Relaxed structures: P31c Si3N4(10-10) on P-4m2 AlGaAs2(112) [zincblende (110)]

3 cells of Si3N4(10-10) on 3 of AlGaAs2(112), with [1-213] along [20-1]; the film is strained by +3.2% and +0.8% in the plane and −1.3% along its normal. The learned potential PET-MAD placed the film on the substrate, for up to three pairs of terminations. DFT then relaxed up to 6 Å on each side of the interface, with the rest of the substrate held and the rest of the film rigid, and the same atoms of each slab alone.

The interface (33 Al, 66 As, 33 Ga, 144 N and 108 Si atoms), relaxed in r2SCAN+rVV10:
384
Lattice="5.6511 8.0066 0 -11.3021 8.0066 0 0 0 56" pbc="T T F"
As -1.607 1.961 7.614
As -7.23 5.956 7.623
As -1.579 5.956 7.623
As 4.072 5.956 7.623
As -7.258 9.968 7.614
As -1.607 9.968 7.614
Ga -0.419 3.949 8.3
Al -6.07 7.971 8.288
Al -0.419 7.971 8.288
Al 5.232 7.971 8.288
Ga -6.07 11.956 8.3
Ga -0.419 11.956 8.3
Al -2.811 5.964 9.747
Al 2.84 5.964 9.747
Al -2.811 13.971 9.747
Ga -8.463 9.955 9.773
Ga -2.812 9.955 9.773
Ga 2.84 9.955 9.773
As -4.227 3.96 9.872
As 1.424 3.96 9.872
As -9.885 7.957 9.858
As -4.234 7.957 9.858
As 1.417 7.957 9.858
As -4.227 11.967 9.872
As -1.431 1.963 11.84
As -7.097 5.951 11.821
As -1.446 5.951 11.821
As -7.082 9.97 11.84
As -1.431 9.97 11.84
As -7.097 13.958 11.821
Al -0.01 3.962 11.868
Ga -5.672 7.954 11.866
Ga -0.021 7.954 11.866
Al -5.661 11.969 11.868
Al -0.01 11.969 11.868
Ga -5.672 15.961 11.866
As -4.238 3.95 13.846
As 1.413 3.95 13.846
Ga -2.826 5.953 13.849
Ga 2.825 5.953 13.849
Al -8.477 9.957 13.849
Al -2.826 9.957 13.849
Al 2.826 9.957 13.849
As -4.238 11.956 13.846
Ga -2.825 13.96 13.849
As -9.889 7.957 13.851
As -4.238 7.957 13.851
As 1.413 7.957 13.851
As -1.413 1.955 15.848
As -7.064 9.962 15.848
As -1.413 9.962 15.848
Ga 0 3.959 15.85
As -7.064 5.963 15.852
As -1.413 5.963 15.852
Al -5.651 7.962 15.85
Al 0 7.962 15.85
Ga -5.651 11.966 15.85
Ga 0 11.966 15.85
As -7.064 13.969 15.852
Al -5.651 15.969 15.85
As -9.889 7.968 17.85
As -4.238 7.968 17.85
As 1.413 7.968 17.85
As -4.238 3.969 17.854
As 1.413 3.969 17.854
Al -2.826 5.968 17.852
Al 2.826 5.968 17.852
Ga -8.477 9.971 17.852
Ga -2.825 9.971 17.852
Ga 2.826 9.971 17.852
As -4.238 11.975 17.854
Al -2.825 13.975 17.852
As -1.413 1.974 19.856
Al 0 3.974 19.854
As -7.064 5.973 19.851
As -1.413 5.973 19.851
Ga -5.651 7.977 19.854
Ga 0 7.977 19.854
As -7.064 9.981 19.856
As -1.413 9.981 19.856
Al -5.651 11.98 19.854
Al 0 11.98 19.854
As -7.064 13.98 19.851
Ga -5.651 15.984 19.854
As -4.238 3.979 21.853
As 1.413 3.979 21.853
Ga -2.826 5.983 21.855
Ga 2.825 5.983 21.855
As -9.889 7.987 21.857
As -4.238 7.987 21.857
As 1.413 7.987 21.857
Al -8.477 9.986 21.855
Al -2.825 9.986 21.855
Al 2.826 9.986 21.855
As -4.238 11.986 21.853
Ga -2.826 13.989 21.855
As -1.239 10.003 23.673
As -1.376 1.975 23.834
Ga -5.629 4.065 23.844
As -7.063 6.052 23.818
Al -5.698 8.048 23.761
As -1.377 5.937 23.931
As 4.198 6.01 23.867
Al 0.047 7.933 23.864
As -7.134 10.043 23.918
Ga -5.636 12.047 23.924
Ga 0.06 3.959 23.96
Al -11.272 7.985 23.954
Ga -2.833 10.254 25.405
As -3.885 8.013 25.459
Al -8.595 6.108 25.725
Ga -2.706 2.009 25.87
As -4.228 3.935 25.87
Al 2.817 5.924 25.911
As 1.452 7.979 25.855
As -4.22 12.092 25.942
Al -2.781 5.887 25.971
Ga -8.566 10.014 26.027
As -10.036 8.05 26.149
As 1.304 4.016 26.168
Ga -5.668 8.24 26.901
As -6.439 10.445 27.226
As -6.795 6.155 27.437
As -1.715 10.142 27.501
As -6.592 13.724 27.476
Ga -0.125 8.252 27.722
Al -0.07 11.946 27.792
As -1.723 2.17 28.063
As -1.505 5.941 28.226
Ga 5.116 8.077 28.174
Al -0.015 3.912 28.423
Al -3.157 11.052 29.188
Si -7.714 13.05 29.303
Si 0.939 9.641 29.406
Si -6.84 7.086 29.511
Si -6.257 10.338 29.543
N -4.996 3.603 29.654
N -2.6 5.513 29.91
N -6.941 8.793 29.951
N 0.843 4.102 30.145
N 2.583 6.201 30.054
N 4.92 7.828 30.148
N -4.635 10.634 30.139
N -5.463 6.345 30.236
N -7.266 11.674 30.205
Si -4.224 5.11 30.28
N -8.347 6.778 30.363
N 2.111 8.943 30.408
N -0.614 9.517 30.351
N -2.134 12.018 30.401
Si 3.297 7.703 30.549
N -9.774 9.292 30.637
N -0.289 6.656 30.727
Si 1.11 5.68 30.828
Si -0.729 11.152 30.802
Si -8.342 8.434 30.899
Si 1.144 2.837 31.285
Si -2.65 13.384 31.349
Si 0.119 0.564 31.432
Si -1.773 5.963 31.404
Si -0.658 8.189 31.421
Si -4.409 11.062 31.844
N -0.315 2.189 32.05
Si -5.509 6.434 31.976
N -2.184 7.578 32.046
Si -7.313 11.745 31.965
N -4.234 5.215 32.079
Si 2.053 9.102 32.118
N -4.14 12.801 32.077
N 3.276 7.897 32.319
N -3.197 2.703 32.528
N -7.043 5.845 32.522
N 1.494 5.777 32.525
N -5.085 8.002 32.541
N -6.018 10.69 32.458
N -8.887 11.242 32.465
N -0.408 11.24 32.499
N -6.963 13.358 32.491
N -1.192 4.811 32.63
N -7.901 8.56 32.569
N 0.512 8.593 32.62
N -10.536 7.468 32.659
N -3.158 10.141 32.708
Si -1.522 3.084 32.934
Si -5.312 13.784 32.95
Si -4.48 3.767 33.016
Si -3.416 8.393 32.963
Si 3.032 6.373 33.055
Si -6.351 9.104 33.065
Si 0.194 5.403 33.579
Si -9.183 8.085 33.614
Si -1.717 10.761 33.562
Si 2.099 3.104 34.167
Si -7.326 5.763 34.206
Si 0.188 8.441 34.257
N 0.711 4.068 34.572
N -8.687 6.749 34.608
N -0.172 6.769 34.594
N -1.187 9.435 34.582
N -9.576 9.454 34.59
N -2.056 12.112 34.588
N -1.663 2.736 34.653
N -3.536 8.037 34.668
N -5.435 13.423 34.655
N -4.377 3.72 34.751
N 3.142 6.354 34.78
N -6.26 9.027 34.792
N -5.852 6.183 35.081
N 1.682 8.852 35.081
N -7.736 11.521 35.081
Si -3.274 2.446 35.32
Si -5.157 7.783 35.32
Si -7.041 13.121 35.32
Si -0.452 3.443 35.699
Si -2.335 8.781 35.699
Si -4.219 14.119 35.699
Si -5.161 4.777 35.892
Si 2.374 7.446 35.892
Si -7.044 10.115 35.892
Si -0.449 6.448 36.27
Si -9.867 9.116 36.27
Si -2.333 11.785 36.27
N -1.146 4.848 36.51
N -10.565 7.517 36.51
N -3.03 10.186 36.51
N 0.314 2.345 36.816
N -1.57 7.683 36.816
N -3.454 13.021 36.816
N 1.168 6.694 36.905
N -8.251 9.363 36.905
N -0.716 12.032 36.905
N -2.977 2.788 37.004
N -3.994 5.415 37.029
N -4.861 8.125 37.004
N 3.54 8.083 37.029
N -5.878 10.752 37.029
N -6.745 13.463 37.004
Si -2.603 4.446 37.405
Si 4.932 7.115 37.405
Si -4.486 9.783 37.405
Si -4.521 6.763 38.008
Si 3.013 9.432 38.008
Si -6.405 12.1 38.008
Si 0.21 2.443 38.549
Si -1.674 7.781 38.549
Si -3.558 13.119 38.549
Si 1.269 7.09 38.591
Si -8.149 9.759 38.591
Si -0.614 12.428 38.591
N -5.981 6.153 38.798
N 1.554 8.822 38.798
N -7.865 11.49 38.798
N -1.353 1.888 39.105
N 0.556 4.044 39.124
N -2.293 4.554 39.108
N -8.862 6.713 39.124
N -0.385 6.714 39.087
N -3.236 7.225 39.105
N -9.804 9.383 39.087
N -1.327 9.382 39.124
N -4.177 9.892 39.108
N -2.269 12.052 39.087
N -5.12 12.563 39.105
N -6.061 15.23 39.108
N 2.5 6.153 39.414
N -6.919 8.822 39.414
N 0.616 11.491 39.414
Si 2.21 4.423 39.623
Si -7.209 7.092 39.623
Si 0.326 9.761 39.623
Si -0.732 5.113 39.663
Si -10.15 7.782 39.663
Si -2.615 10.451 39.663
Si -3.579 4.096 40.206
Si 3.956 6.765 40.206
Si -5.462 9.434 40.206
Si -1.66 1.778 40.808
Si -3.544 7.116 40.808
Si -5.428 12.454 40.808
N -3.052 2.747 41.184
N -3.923 5.459 41.209
N -4.936 8.084 41.184
N 3.611 8.128 41.209
N -5.807 10.797 41.209
N -6.82 13.422 41.184
N 2.109 4.026 41.307
N -7.309 6.695 41.307
N 0.226 9.364 41.307
N -0.631 5.012 41.396
N -10.049 7.681 41.396
N -2.514 10.35 41.396
N -0.201 2.179 41.702
N -2.085 7.517 41.702
N -3.969 12.855 41.702
Si 0.494 3.78 41.941
Si -8.925 6.449 41.941
Si -1.39 9.118 41.941
Si 3.316 4.778 42.321
Si -6.103 7.447 42.321
Si 1.432 10.115 42.321
Si 0.49 0.774 42.514
Si -1.393 6.112 42.514
Si -3.277 11.449 42.514
Si -4.216 5.113 42.892
Si 3.319 7.782 42.892
Si -6.1 10.451 42.892
N -4.914 3.514 43.132
N 2.621 6.183 43.132
N -6.797 8.852 43.132
N -5.337 6.349 43.438
N 2.197 9.018 43.438
N -7.221 11.686 43.438
N -2.599 5.359 43.527
N 4.935 8.028 43.527
N -4.483 10.697 43.527
N 0.772 4.099 43.619
N -0.225 6.746 43.606
N -8.647 6.768 43.619
N -9.643 9.415 43.606
N -1.112 9.437 43.619
N -2.108 12.084 43.606
Si 1.139 5.76 43.986
Si -8.279 8.429 43.986
Si -0.744 11.098 43.986
Si 1.131 2.726 44.615
Si -0.753 8.064 44.615
Si -2.636 13.401 44.615
Si -5.448 6.386 45.153
Si 2.087 9.055 45.153
Si -7.332 11.723 45.153
Si -2.466 5.735 45.265
Si 5.069 8.404 45.265
Si -4.349 11.073 45.265
N -0.216 2.12 45.552
N -2.099 7.457 45.552
N -3.983 12.795 45.552
N -4.154 5.319 45.667
N -7 5.83 45.67
N 1.433 5.896 45.66
N 3.381 7.988 45.667
N 0.535 8.499 45.67
N -7.986 8.565 45.66
N -6.038 10.657 45.667
N -8.883 11.167 45.67
N -0.451 11.234 45.66
N -3.357 2.528 45.969
N -5.241 7.865 45.969
N -7.124 13.203 45.969
Si -4.533 3.72 46.121
Si 3.002 6.389 46.121
Si -6.417 9.058 46.121
N -1.275 4.847 46.179
N -3.159 10.185 46.179
N -5.043 15.522 46.179
Si 0.205 5.462 46.833
Si -9.214 8.131 46.833
Si -1.679 10.8 46.833
Si -0.85 3.186 46.862
Si -2.734 8.524 46.862
Si -4.618 13.862 46.862
Si 1.992 3.137 47.341
Si -7.427 5.806 47.341
Si 0.108 8.475 47.341
N 0.589 3.974 47.584
N -8.829 6.643 47.584
N -1.295 9.312 47.584
Si -3.195 2.326 47.769
Si -5.079 7.663 47.769
Si -6.962 13.001 47.769
N -4.436 3.62 47.946
N 3.099 6.289 47.946
N 0.27 6.812 47.943
N -6.32 8.958 47.946
N -9.148 9.481 47.943
N -1.614 12.15 47.943
N -1.636 2.464 48.121
N -3.52 7.802 48.121
N -5.404 13.14 48.121
N -5.944 6.23 48.25
N 1.591 8.899 48.25
N -7.828 11.568 48.25
Si -5.687 4.574 48.384
Si 1.848 7.243 48.384
Si -7.571 9.912 48.384

The strained slab of P31c Si3N4(10-10) alone (144 N and 108 Si atoms), relaxed in r2SCAN+rVV10:
252
Lattice="5.6511 8.0066 0 -11.3021 8.0066 0 0 0 32" pbc="T T F"
Si 2.955 4.733 6.697
Si -6.463 7.402 6.697
Si 1.072 10.071 6.697
N -4.842 3.715 6.845
N 2.693 6.384 6.845
N -6.726 9.053 6.845
N -2.423 5.295 6.964
N 5.112 7.964 6.964
N -4.307 10.633 6.964
N -5.217 6.447 7.143
N 2.318 9.116 7.143
N -7.1 11.785 7.143
N 1.376 4.297 7.153
N -8.042 6.966 7.153
N -0.507 9.635 7.153
Si -3.985 5.157 7.329
Si 3.55 7.826 7.329
Si -5.869 10.495 7.329
N -0.189 6.798 7.516
N -9.608 9.466 7.516
N -2.073 12.135 7.516
Si 1.215 5.956 7.756
Si -8.203 8.625 7.756
Si -0.668 11.294 7.756
Si 0.255 0.676 8.222
Si -1.629 6.013 8.222
Si -3.513 11.351 8.222
Si 1.306 2.95 8.259
Si -0.578 8.288 8.258
Si -2.462 13.626 8.258
N -0.178 2.332 8.903
N -2.062 7.67 8.903
N -3.946 13.008 8.903
Si -5.329 6.553 8.966
Si 2.206 9.222 8.966
Si -7.213 11.89 8.966
N -4.151 5.348 9.122
N 3.384 8.017 9.122
N -6.034 10.686 9.122
N -3.059 2.812 9.42
N -6.893 6.046 9.44
N 1.634 5.975 9.431
N -4.942 8.15 9.42
N -7.785 8.643 9.431
N 0.641 8.715 9.44
N -0.25 11.312 9.431
N -8.777 11.384 9.44
N -6.826 13.487 9.42
N -0.991 4.939 9.521
N -10.409 7.608 9.52
N -2.875 10.277 9.52
Si -1.371 3.225 9.808
Si -3.255 8.562 9.808
Si -5.139 13.9 9.808
Si -4.352 3.869 9.948
Si 3.183 6.538 9.948
Si -6.236 9.207 9.948
Si 0.345 5.54 10.485
Si -9.073 8.208 10.485
Si -1.539 10.877 10.485
Si 2.23 3.235 11.115
Si -7.188 5.904 11.114
Si 0.346 8.573 11.114
N -1.511 2.878 11.534
N 0.872 4.224 11.501
N -8.546 6.893 11.501
N -0.018 6.911 11.484
N -3.395 8.215 11.534
N -9.437 9.58 11.484
N -1.012 9.562 11.501
N -1.902 12.249 11.484
N -5.279 13.553 11.534
N -4.234 3.835 11.668
N 3.301 6.504 11.668
N -6.118 9.173 11.668
N -5.701 6.32 11.972
N 1.833 8.988 11.972
N -7.585 11.657 11.972
Si -3.123 2.582 12.211
Si -5.006 7.92 12.211
Si -6.89 13.258 12.211
Si -0.301 3.58 12.59
Si -2.184 8.918 12.59
Si -4.068 14.255 12.59
Si -5.01 4.914 12.783
Si 2.525 7.583 12.783
Si -6.893 10.252 12.783
Si -0.298 6.584 13.162
Si -9.716 9.253 13.162
Si -2.182 11.922 13.162
N -0.995 4.985 13.401
N -10.414 7.654 13.401
N -2.879 10.323 13.401
N 0.465 2.482 13.707
N -1.419 7.82 13.707
N -3.303 13.158 13.707
N 1.319 6.831 13.797
N -8.1 9.5 13.797
N -0.565 12.168 13.797
N -2.826 2.924 13.895
N -3.843 5.551 13.921
N 3.691 8.22 13.921
N -4.71 8.262 13.895
N -5.727 10.889 13.921
N -6.593 13.6 13.895
Si -2.452 4.582 14.297
Si 5.083 7.251 14.297
Si -4.335 9.92 14.297
Si -4.37 6.9 14.9
Si 3.164 9.568 14.9
Si -6.254 12.237 14.9
Si 0.361 2.58 15.44
Si -1.523 7.918 15.44
Si -3.407 13.255 15.44
Si -6.114 4.558 15.482
Si 1.42 7.227 15.482
Si -7.998 9.896 15.482
N -5.83 6.29 15.689
N 1.705 8.958 15.689
N -7.714 11.627 15.689
N -1.202 2.024 15.997
N 0.707 4.181 16.015
N -2.142 4.691 15.999
N -8.711 6.85 16.015
N -0.234 6.851 15.978
N -3.085 7.362 15.997
N -9.653 9.52 15.978
N -1.176 9.519 16.015
N -4.026 10.029 15.999
N -2.118 12.189 15.978
N -4.969 12.7 15.997
N -5.91 15.367 15.999
N -4.884 3.621 16.305
N 2.651 6.29 16.305
N -6.768 8.959 16.305
Si 2.361 4.56 16.514
Si -7.058 7.229 16.514
Si 0.477 9.898 16.514
Si -0.581 5.25 16.554
Si -9.999 7.919 16.554
Si -2.464 10.588 16.554
Si -3.428 4.233 17.097
Si 4.107 6.902 17.097
Si -5.311 9.571 17.097
Si -1.509 1.915 17.699
Si -3.393 7.253 17.699
Si -5.277 12.591 17.699
N -2.901 2.884 18.075
N -3.772 5.596 18.1
N -4.785 8.221 18.075
N 3.762 8.265 18.1
N -5.656 10.934 18.1
N -6.669 13.559 18.075
N 2.26 4.163 18.198
N -7.158 6.832 18.198
N 0.377 9.501 18.198
N -0.48 5.149 18.287
N -9.898 7.818 18.287
N -2.363 10.487 18.287
N -0.05 2.316 18.594
N -1.934 7.654 18.594
N -3.818 12.992 18.594
Si 0.645 3.917 18.833
Si -8.774 6.586 18.833
Si -1.239 9.255 18.833
Si 3.467 4.915 19.212
Si -5.952 7.583 19.212
Si 1.583 10.252 19.212
Si 0.641 0.911 19.405
Si -1.242 6.248 19.405
Si -3.126 11.586 19.405
Si -4.065 5.25 19.784
Si 3.47 7.919 19.784
Si -5.949 10.588 19.784
N -4.763 3.651 20.023
N 2.772 6.32 20.023
N -6.646 8.989 20.023
N -5.186 6.486 20.329
N 2.348 9.154 20.329
N -7.07 11.823 20.329
N -2.448 5.496 20.419
N 5.086 8.165 20.419
N -4.332 10.834 20.419
N 0.923 4.236 20.51
N -8.496 6.905 20.51
N -0.074 6.883 20.497
N -9.492 9.552 20.497
N -0.961 9.574 20.51
N -1.957 12.22 20.497
Si 1.29 5.897 20.877
Si -8.128 8.566 20.877
Si -0.593 11.235 20.877
Si 1.282 2.863 21.506
Si -0.602 8.2 21.506
Si -2.485 13.538 21.506
Si -5.297 6.523 22.044
Si 2.238 9.191 22.044
Si -7.181 11.86 22.044
Si -0.431 0.534 22.157
Si -2.314 5.872 22.157
Si -4.198 11.21 22.157
N -0.065 2.256 22.443
N -1.948 7.594 22.443
N -3.832 12.932 22.443
N -4.003 5.456 22.559
N -6.849 5.966 22.561
N 1.584 6.033 22.551
N 3.532 8.125 22.559
N 0.686 8.635 22.561
N -7.835 8.702 22.551
N -5.887 10.794 22.559
N -8.732 11.304 22.561
N -0.3 11.37 22.551
N -3.206 2.664 22.86
N -5.09 8.002 22.86
N -6.973 13.34 22.86
Si -4.382 3.857 23.012
Si 3.153 6.526 23.012
Si -6.266 9.194 23.012
N -1.124 4.984 23.071
N -10.543 7.653 23.071
N -3.008 10.322 23.071
Si 0.356 5.599 23.724
Si -9.063 8.268 23.724
Si -1.528 10.937 23.724
Si -0.699 3.323 23.753
Si -2.583 8.661 23.753
Si -4.467 13.998 23.753
Si 2.143 3.274 24.232
Si -7.276 5.942 24.232
Si 0.259 8.611 24.232
N 0.74 4.111 24.475
N -8.678 6.78 24.475
N -1.144 9.449 24.475
Si -3.044 2.463 24.66
Si -4.928 7.8 24.66
Si -6.811 13.138 24.66
N -4.285 3.757 24.837
N 3.249 6.426 24.837
N 0.421 6.949 24.834
N -6.169 9.095 24.837
N -8.997 9.618 24.834
N -1.463 12.287 24.834
N -1.485 2.601 25.012
N -3.369 7.939 25.012
N -5.253 13.277 25.012
N -5.793 6.367 25.142
N 1.742 9.036 25.142
N -7.677 11.705 25.142
Si -5.536 4.711 25.276
Si 1.999 7.38 25.276
Si -7.42 10.048 25.276
